Relaxed structures from a DFT study of an O vacancy in a stack of amorphous ZrO2 between TiN(001) electrodes with 5.2 more O per nm²

They can include metastable forms and reference structures, such as a clean host or a free molecule. Learned potentials proposed many of the starting structures, and made any amorphous part.

A periodic cell (N65O115Ti65Zr52), relaxed in HSE06:
297
Lattice="10.79 0 0 0 10.79 0 -0.3467 -0.4592 28.3002" pbc="T T T"
Ti 5.82 1.694 0.019
Ti 5.01 5.905 0.042
Ti 6.679 8.312 0.037
N 10.374 0.433 0.136
N 7.914 2.098 0.123
N 1.286 2.943 0.143
N 2.922 5.475 0.13
N 0.438 7.182 0.102
Ti 2.455 7.501 0.149
N 6.228 10.394 0.112
N 3.748 1.276 0.236
N 5.447 3.764 0.158
N 9.598 4.562 0.168
N 7.077 6.247 0.153
N 8.744 8.737 0.159
Ti 4.183 9.909 0.177
N 4.566 7.903 0.25
N 2.106 9.547 0.268
N 9.992 2.507 2.147
N 3.33 3.363 2.149
N 9.158 6.675 2.146
N 8.319 0.028 2.171
Ti 10.435 0.391 2.172
N 1.663 0.866 2.18
Ti 3.687 1.284 2.233
N 5.833 1.69 2.161
Ti 7.958 2.148 2.211
Ti 1.233 2.875 2.225
Ti 5.462 3.76 2.227
N 7.508 4.166 2.161
Ti 9.557 4.618 2.186
N 0.851 5.019 2.153
N 5.002 5.833 2.174
Ti 7.13 6.206 2.23
Ti 0.376 7.149 2.224
N 2.492 7.498 2.182
N 6.668 8.333 2.177
Ti 8.749 8.735 2.204
N 0.008 9.171 2.231
N 4.168 9.991 2.221
Ti 2.893 5.4 2.259
Ti 4.622 7.91 2.277
Ti 2.059 9.638 2.265
Ti 6.238 10.435 2.258
Ti 8.316 0.032 4.314
N 10.391 0.452 4.297
N 3.754 1.277 4.332
Ti 5.859 1.653 4.295
N 7.898 2.098 4.292
Ti 9.955 2.496 4.304
N 1.262 2.943 4.309
Ti 3.344 3.406 4.314
N 5.414 3.766 4.296
Ti 7.477 4.15 4.323
N 9.565 4.585 4.295
Ti 0.885 5.016 4.319
N 2.917 5.426 4.32
Ti 4.942 5.869 4.301
N 7.072 6.257 4.302
Ti 9.18 6.678 4.274
N 0.421 7.088 4.326
Ti 2.474 7.452 4.318
Ti 6.683 8.363 4.283
N 8.735 8.742 4.317
Ti 4.188 9.954 4.285
N 6.244 10.393 4.329
Ti 1.658 0.877 4.398
N 4.579 7.917 4.35
Ti -0.019 9.171 4.371
N 2.081 9.572 4.363
N 8.304 0.027 6.432
Ti 10.41 0.419 6.415
Ti 3.739 1.229 6.439
N 5.831 1.692 6.447
Ti 7.936 2.125 6.362
N 9.976 2.509 6.442
Ti 1.24 2.903 6.394
Ti 5.412 3.735 6.357
N 7.486 4.154 6.436
Ti 9.55 4.637 6.42
Ti 2.9 5.441 6.377
N 4.985 5.833 6.435
Ti 7.11 6.217 6.386
N 9.129 6.671 6.444
Ti 0.344 7.092 6.431
Ti 4.632 7.956 6.426
Ti 8.655 8.679 6.405
Ti 2.159 9.616 6.446
N 4.169 9.984 6.449
Ti 6.165 10.419 6.407
N 1.671 0.86 6.497
N 3.321 3.358 6.469
N 0.841 5.011 6.462
N 2.494 7.504 6.482
N 6.647 8.325 6.457
N -0.004 9.158 6.485
N 10.348 0.453 8.434
N 5.398 3.759 8.435
N 9.55 4.581 8.408
N 7.069 6.157 8.397
N 4.586 7.915 8.425
N 8.695 8.742 8.45
N 6.212 10.431 8.445
N 3.779 1.281 8.486
N 7.911 2.092 8.47
N 2.906 5.449 8.488
N 0.377 7.079 8.498
Ti 1.677 0.892 8.574
N 1.242 2.936 8.587
Ti 7.489 4.114 8.563
Ti 4.961 5.805 8.63
Ti 10.676 9.158 8.591
N 2.094 9.6 8.632
Ti 8.284 0.057 8.666
Ti 5.792 1.728 8.693
Ti 9.935 2.487 8.746
Ti 3.383 3.397 8.652
Ti 0.836 5.036 8.69
Ti 2.515 7.473 8.655
Ti 6.672 8.278 8.948
Ti 8.998 6.676 8.98
Ti 4.433 9.887 9.132
O 7.609 3.996 10.438
O 7.597 7.467 10.352
O 5.635 9 10.421
O 8.138 0.074 10.511
O 1.484 0.889 10.467
O 5.955 1.896 10.54
O 5.095 5.906 10.466
O 2.638 7.732 10.542
O -0.117 9.268 10.482
O 9.946 2.541 10.601
O 3.315 3.273 10.563
O 0.937 4.885 10.552
O 9.371 6.04 10.638
O 3.828 10.406 10.948
Zr 1.88 9.708 10.981
Zr 1.358 2.89 11.203
Zr 7.983 2.026 11.528
Zr 7.199 5.677 11.481
Zr 3.821 6.613 11.963
Zr 9.142 9.534 11.98
Zr 4.676 2.562 12.113
Zr 10.575 5.743 12.211
Zr 5.449 9.788 12.325
O 6.094 3.977 12.412
O 9.301 0.668 12.522
O 7.314 8.837 12.506
O 2.592 1.986 12.667
O 10.133 7.763 12.676
O 6.13 0.898 12.799
O 0.846 4.024 12.917
O 8.732 5.116 12.869
O 5.675 6.451 12.856
O 1.174 9.862 12.861
O 3.622 4.859 13.05
O 1.815 6.666 12.973
O 3.951 8.384 13.01
O 8.238 2.632 13.534
O 4.013 0.009 13.932
Zr 2.034 0.667 14.126
Zr 0.728 8.113 14.134
O 4.83 2.736 14.165
O 9.067 9.567 14.189
Zr 5.438 4.845 14.268
Zr 2.004 4.999 14.367
Zr 9.103 0.983 14.54
O 0.01 5.942 14.479
O 5.938 9.365 14.502
O 0.287 1.488 14.595
Zr 7.547 8.199 14.562
O 7.274 6.142 14.691
Zr 8.504 4.344 14.846
Zr 3.911 8.964 15.041
Zr 5.489 1.028 15.053
O 1.991 9.53 15.193
O 3.991 5.121 15.703
O 2.093 6.794 15.671
O 7.379 0.859 15.791
O 6.664 3.973 15.807
O 2.44 1.518 15.938
O 9.344 2.734 15.916
O -0.167 8.129 15.942
O 1.081 4.191 16.074
O 9.817 0.155 16.446
O 9.118 5.472 16.521
O 4.629 7.743 16.473
O 4.574 10.355 16.485
Zr 0.539 2.265 16.607
Zr 0.222 6.176 16.619
O 7.38 8.166 16.641
O 4.867 2.059 16.716
Zr 3.386 6.323 17.329
Zr 0.101 9.464 17.528
Zr 5.669 3.608 17.642
Zr 8.444 0.993 17.678
O 1.163 0.447 17.778
Zr 5.72 9.008 17.834
Zr 3.346 1.035 17.861
Zr 8.127 6.575 17.906
O 1.512 6.024 18.249
O 10.044 7.442 18.207
O 10.03 2.191 18.403
O 4.048 4.719 18.38
O 6.96 -0.166 18.485
O 1.975 2.64 18.477
O 7.291 2.643 18.498
O 1.797 8.812 18.477
O 6.657 5.356 18.639
O 4.448 7.601 18.971
O 4.488 10.276 19.005
O 9.672 10.316 18.969
O 4.551 2.242 19.146
O 9.276 5.315 19.246
O 7.128 7.968 19.163
Zr 0.497 1.198 19.686
O 2.422 0.422 19.91
Zr 2.995 3.716 19.94
Zr 0.129 6.545 19.974
Zr 3.057 9.068 19.988
Zr 8.158 3.792 20.054
Zr 5.985 0.9 20.213
Zr 5.91 6.732 20.468
Zr 8.251 9.371 20.57
O 8.058 0.696 20.76
O 10.048 8.201 20.765
O 1.735 5.12 20.947
O 1.34 2.592 21.049
O 6.481 2.758 21.026
O 1.696 7.667 20.974
O 6.255 9.766 21.03
O 9.515 2.923 21.247
O 4.511 5.291 21.184
O 7.222 5.14 21.275
O 0.272 0.23 21.562
O 3.714 2.958 21.614
O 7.359 7.589 21.622
O 4.432 7.817 21.595
O 10.082 5.618 21.666
O 4.713 0.672 21.827
Zr 2.69 1.122 21.959
O 2.803 9.801 21.951
Zr 2.881 6.325 22.296
Zr 5.542 3.835 22.432
Zr 0.323 4.033 22.371
Zr 0.531 8.929 22.362
Zr 9.098 1.154 22.523
O 8.938 9.761 22.47
Zr 5.02 9.581 22.688
Zr 8.299 6.23 22.822
O 1.98 7.744 23.486
O 7.821 2.355 23.555
O 10.016 7.671 23.619
O 10.469 2.492 23.667
O 1.594 5.049 23.661
O 6.673 5.152 23.714
O 2.168 1.738 23.813
O 4.024 5.702 23.916
O 4.862 2.877 24.014
O 6.622 9.904 23.997
O 1.105 10.034 24.047
O 9.552 4.96 24.091
O 7.55 7.401 24.329
O 4.015 -0.203 24.381
O 9.492 0.27 24.417
O 4.625 8.232 24.402
Zr 8.6 9.21 24.54
Zr 5.7 6.55 24.938
Zr 0.518 1.019 24.981
Zr 8.713 3.301 24.987
Zr 2.507 8.955 25.058
Zr 3.807 1.763 25.173
Zr -0.298 6.478 25.406
Zr 2.719 5.174 25.527
Zr 5.635 9.831 25.811
O 1.939 7.109 26.104
O 9.933 8.337 26.079
O 2.05 1.168 26.321
O 9.871 2.154 26.31
O 3.161 3.388 26.335
O 0.707 4.813 26.315
O 5.297 1.025 26.432
O 7.287 3.639 26.357
O 4.571 5.657 26.422
O 7.735 10.109 26.35
O 8.939 5.946 26.468
O 6.156 7.905 26.496
O 3.743 9.41 26.62
O 0.796 10.034 26.562
Ti -0.25 8.888 27.808
Ti 1.458 0.391 27.977
Ti 7.143 3.682 28.115
Ti 7.926 -0.453 28.165
Ti 9.68 2.081 28.192
Ti 0.537 4.54 28.182
Ti 8.827 6.246 28.248
Ti 2.963 2.972 28.282

A periodic cell (N65O115Ti65Zr52, net moment 1 μB), relaxed in HSE06:
297
Lattice="10.79 0 0 0 10.79 0 -0.3467 -0.4592 28.3002" pbc="T T T"
Ti 5.844 1.676 0.024
Ti 5.025 5.884 0.049
Ti 6.701 8.292 0.04
N 10.404 0.408 0.127
N 7.936 2.078 0.127
N 2.94 5.457 0.139
N 0.458 7.165 0.124
N 6.252 10.377 0.12
N 3.769 1.257 0.245
N 1.307 2.931 0.155
N 5.463 3.75 0.168
N 9.619 4.553 0.178
N 7.101 6.234 0.161
Ti 2.478 7.489 0.162
N 8.764 8.716 0.159
Ti 4.198 9.893 0.188
N 4.59 7.889 0.263
N 2.133 9.529 0.281
N 10.015 2.492 2.149
N 8.345 0.012 2.173
Ti 10.462 0.372 2.179
N 1.689 0.847 2.178
Ti 3.711 1.278 2.241
N 5.858 1.677 2.167
Ti 7.981 2.127 2.22
Ti 1.262 2.855 2.233
N 3.356 3.348 2.157
Ti 5.48 3.751 2.237
N 7.531 4.153 2.171
Ti 9.586 4.61 2.198
N 0.874 5.005 2.164
N 5.027 5.817 2.183
Ti 7.161 6.203 2.243
N 9.183 6.66 2.155
Ti 0.391 7.133 2.236
N 2.519 7.482 2.192
N 6.695 8.316 2.184
Ti 8.77 8.717 2.206
N 0.035 9.156 2.236
N 4.196 9.974 2.233
Ti 2.914 5.38 2.271
Ti 4.657 7.885 2.286
Ti 2.09 9.627 2.281
Ti 6.266 10.411 2.264
Ti 8.347 0.032 4.322
N 10.421 0.437 4.299
N 3.783 1.263 4.341
Ti 5.894 1.639 4.295
N 7.926 2.087 4.299
Ti 9.975 2.489 4.303
N 1.29 2.93 4.318
Ti 3.379 3.39 4.317
N 5.443 3.753 4.314
Ti 7.502 4.131 4.332
N 9.591 4.574 4.307
Ti 0.91 5.011 4.325
N 2.947 5.411 4.336
Ti 4.975 5.857 4.31
N 7.1 6.243 4.327
Ti 9.205 6.658 4.293
N 0.451 7.074 4.335
Ti 2.51 7.443 4.328
Ti 6.705 8.354 4.292
N 8.764 8.73 4.324
Ti 4.213 9.941 4.3
N 6.274 10.383 4.337
Ti 1.685 0.857 4.385
N 4.611 7.905 4.363
Ti 0.02 9.148 4.372
N 2.112 9.557 4.372
N 8.337 0.022 6.43
Ti 10.453 0.419 6.411
Ti 3.768 1.24 6.449
N 5.861 1.687 6.446
Ti 7.958 2.122 6.367
N 10.007 2.499 6.433
Ti 1.276 2.883 6.396
Ti 5.438 3.735 6.381
Ti 9.582 4.619 6.433
Ti 2.936 5.418 6.395
Ti 7.141 6.213 6.416
Ti 0.377 7.078 6.434
Ti 8.688 8.667 6.417
Ti 2.198 9.608 6.447
Ti 6.193 10.41 6.419
N 1.707 0.846 6.501
N 3.353 3.347 6.475
N 7.515 4.15 6.46
N 0.873 4.996 6.469
N 5.022 5.82 6.455
N 9.162 6.657 6.464
N 2.528 7.487 6.481
Ti 4.676 7.919 6.45
N 6.683 8.313 6.467
N 0.036 9.147 6.477
N 4.204 9.97 6.466
N 10.39 0.452 8.425
N 9.584 4.548 8.42
N 4.627 7.883 8.436
N 8.747 8.758 8.436
N 6.251 10.435 8.435
N 3.81 1.282 8.479
N 7.937 2.085 8.47
N 5.425 3.753 8.459
N 2.945 5.432 8.495
N 7.115 6.171 8.478
N 0.4 7.064 8.514
Ti 8.326 0.072 8.63
Ti 1.699 0.866 8.629
N 1.269 2.917 8.578
Ti 7.533 4.083 8.626
Ti -0.043 9.147 8.591
N 2.15 9.581 8.62
Ti 3.401 3.373 8.69
Ti 0.862 5.021 8.701
Ti 5 5.795 8.715
Ti 2.555 7.46 8.687
Ti 5.812 1.734 8.76
Ti 9.981 2.486 8.799
Ti 9.048 6.674 9.004
Ti 6.736 8.295 8.999
Ti 4.441 9.893 9.086
O 7.785 7.607 10.4
O 5.677 9.015 10.401
O -0.018 9.299 10.429
O 8.154 0.094 10.468
O 1.527 0.861 10.47
O 7.605 3.897 10.492
O 0.931 4.863 10.539
O 5.141 5.873 10.536
O 2.685 7.686 10.526
O 5.903 1.921 10.589
O 10.012 2.502 10.627
O 3.293 3.257 10.563
O 9.306 5.888 10.64
O 3.862 10.448 10.829
Zr 1.974 9.646 11.055
Zr 1.348 2.88 11.256
Zr 7.265 5.665 11.511
Zr 7.901 1.961 11.601
Zr 9.131 9.458 11.847
Zr 3.903 6.667 12.102
Zr 4.616 2.764 12.234
Zr 10.595 5.748 12.197
Zr 5.443 9.882 12.289
O 10.179 7.739 12.404
O 7.313 9.004 12.501
O 9.196 0.541 12.574
O 6.182 4.063 12.617
O 2.566 1.964 12.689
O 3.855 8.597 12.739
O 6.164 0.991 12.849
O 1.806 6.685 12.845
O 5.985 6.663 12.822
O 1.105 9.95 12.831
O 0.849 4.079 12.944
O 3.671 4.671 12.914
O 8.703 5.293 13.022
O 8.366 2.621 13.518
O 4.035 -0.003 13.916
Zr 0.399 8.293 14.13
O 9.249 9.237 14.142
Zr 2.075 0.621 14.158
O 4.716 2.784 14.278
Zr 2.049 5.246 14.294
O 3.944 6.561 14.308
Zr 5.352 4.973 14.406
Zr 7.399 8.005 14.412
O 5.848 9.179 14.402
O 0.11 6.188 14.468
Zr 9.104 0.912 14.563
O 0.281 1.398 14.665
Zr 8.39 4.241 14.894
Zr 3.891 8.71 14.926
O 7.079 6.029 14.955
Zr 5.432 1.032 15.082
O 2.013 9.41 15.066
O 7.354 0.782 15.724
O 6.656 3.766 15.786
O 2.45 1.511 15.975
O 9.278 2.623 15.964
O 1.003 4.202 15.981
O 2.148 6.598 15.988
O -0.067 8.138 16.084
O 4.603 10.259 16.401
O 9.709 0.024 16.466
O 4.344 4.901 16.454
O 9.133 5.445 16.466
O 7.339 8.163 16.546
Zr 0.539 2.333 16.593
O 4.572 7.739 16.606
Zr 0.244 6.159 16.694
O 4.907 1.933 16.828
Zr 3.404 6.354 17.54
Zr 8.403 1.047 17.639
Zr 5.579 3.65 17.608
Zr 0.031 9.465 17.622
O 1.109 0.448 17.79
Zr 8.019 6.571 17.796
Zr 5.672 9.081 17.765
Zr 3.282 1.109 17.891
O 9.954 7.41 18.24
O 10.007 2.219 18.388
O 1.442 5.918 18.431
O 6.952 -0.125 18.493
O 1.919 2.695 18.461
O 7.27 2.674 18.53
O 1.749 8.799 18.543
O 6.444 5.432 18.568
O 4.447 10.365 18.978
O 4.443 2.507 19.138
O 4.387 7.656 19.073
O 7.106 7.965 19.128
O 9.64 10.39 19.059
O 9.12 5.306 19.223
Zr 0.43 1.216 19.679
O 2.385 0.484 19.917
Zr 2.87 3.735 20.049
Zr 0.03 6.542 19.995
Zr 3.021 9.114 19.998
Zr 8.107 3.779 20.084
Zr 5.954 0.906 20.225
Zr 5.871 6.77 20.448
Zr 8.206 9.375 20.563
O 7.968 0.691 20.834
O 10.02 8.238 20.763
O 1.649 7.67 20.995
O 6.188 9.749 21.008
O 1.27 2.621 21.059
O 6.41 2.747 21.077
O 1.634 5.131 21.102
O 4.386 5.28 21.092
O 9.462 2.91 21.28
O 7.101 5.153 21.256
O 0.263 0.264 21.595
O 9.948 5.599 21.646
O 7.346 7.603 21.611
O 3.629 2.951 21.683
O 4.411 7.795 21.677
O 4.632 0.648 21.801
O 2.719 9.797 21.95
Zr 2.599 1.113 21.985
Zr 2.824 6.372 22.329
Zr 5.444 3.869 22.415
Zr 0.234 4.076 22.434
Zr 0.511 8.956 22.356
O 8.926 9.758 22.477
Zr 9.069 1.141 22.557
Zr 4.992 9.58 22.706
Zr 8.22 6.222 22.815
O 1.939 7.778 23.531
O 7.814 2.319 23.62
O 9.988 7.655 23.604
O 10.448 2.488 23.7
O 6.614 5.155 23.703
O 2.151 1.772 23.849
O 1.463 5.145 23.771
O 3.976 5.663 23.91
O 4.861 2.873 24.021
O 6.604 9.896 23.993
O 1.097 10.07 24.047
O 9.515 4.936 24.063
O 7.515 7.393 24.336
O 3.988 -0.211 24.388
O 9.49 0.245 24.442
O 4.608 8.224 24.425
Zr 8.602 9.184 24.534
Zr 5.665 6.547 24.94
Zr 0.506 1.027 24.999
Zr 8.705 3.287 25.02
Zr 2.46 8.984 25.105
Zr 3.813 1.758 25.176
Zr -0.255 6.452 25.341
Zr 2.702 5.16 25.561
Zr 5.636 9.814 25.816
O 1.94 7.093 26.132
O 9.96 8.297 26.065
O 2.049 1.137 26.336
O 9.87 2.139 26.333
O 0.709 4.787 26.343
O 5.307 1.008 26.438
O 3.166 3.364 26.356
O 7.277 3.64 26.38
O 4.567 5.643 26.433
O 7.742 10.081 26.352
O 8.988 5.917 26.453
O 6.157 7.887 26.507
O 3.753 9.405 26.636
O 0.843 9.971 26.559
Ti -0.23 8.843 27.803
Ti 1.476 0.356 27.984
Ti 7.156 3.671 28.137
Ti 9.695 2.061 28.215
Ti 0.554 4.527 28.201
Ti 8.855 6.217 28.22
Ti 7.955 10.323 28.158
Ti 2.986 2.954 28.293
